Relaxed crystal structures

Cu2Al2HTe4 (C2), no spin, relaxed in r2SCAN+rVV10:
{"group": "C2", "cell": {"a": 12.619, "b": 6.194, "c": 5.942, "beta": 112.94}, "sites": [["Cu", "4c", 0.1342, 0, 0.4041], ["Al", "4c", 0.0997, 0.5318, 0.9184], ["H", "2a", 0, 0.6696, 0], ["Te", "2a", 0, 0.1819, 0], ["Te", "2b", 0, 0.7437, 0.5], ["Te", "4c", 0.2386, 0.2651, 0.7419]]}

AgAlPo2 (I-42d), relaxed in r2SCAN+rVV10:
{"group": "I-42d", "cell": {"a": 6.573, "c": 12.378}, "sites": [["Ag", "4a", 0, 0, 0], ["Al", "4b", 0, 0, 0.5], ["Po", "8d", 0.2674, 0.25, 0.125]]}

AgAlTe2 (Ibam), no spin, relaxed in r2SCAN+rVV10:
{"group": "Ibam", "cell": {"a": 7.353, "b": 9.499, "c": 6.664}, "sites": [["Ag", "4c", 0, 0, 0], ["Al", "4b", 0.5, 0, 0.25], ["Te", "8j", 0.1945, 0.3455, 0]]}

Ag2Al2HTe4 (I222), no spin, relaxed in r2SCAN+rVV10:
{"group": "I222", "cell": {"a": 7.505, "b": 9.166, "c": 6.675}, "sites": [["H", "2a", 0, 0, 0], ["Ag", "4i", 0, 0, 0.2689], ["Al", "2b", 0.5, 0, 0], ["Al", "2d", 0, 0.5, 0], ["Te", "8k", 0.1925, 0.3421, 0.246]]}
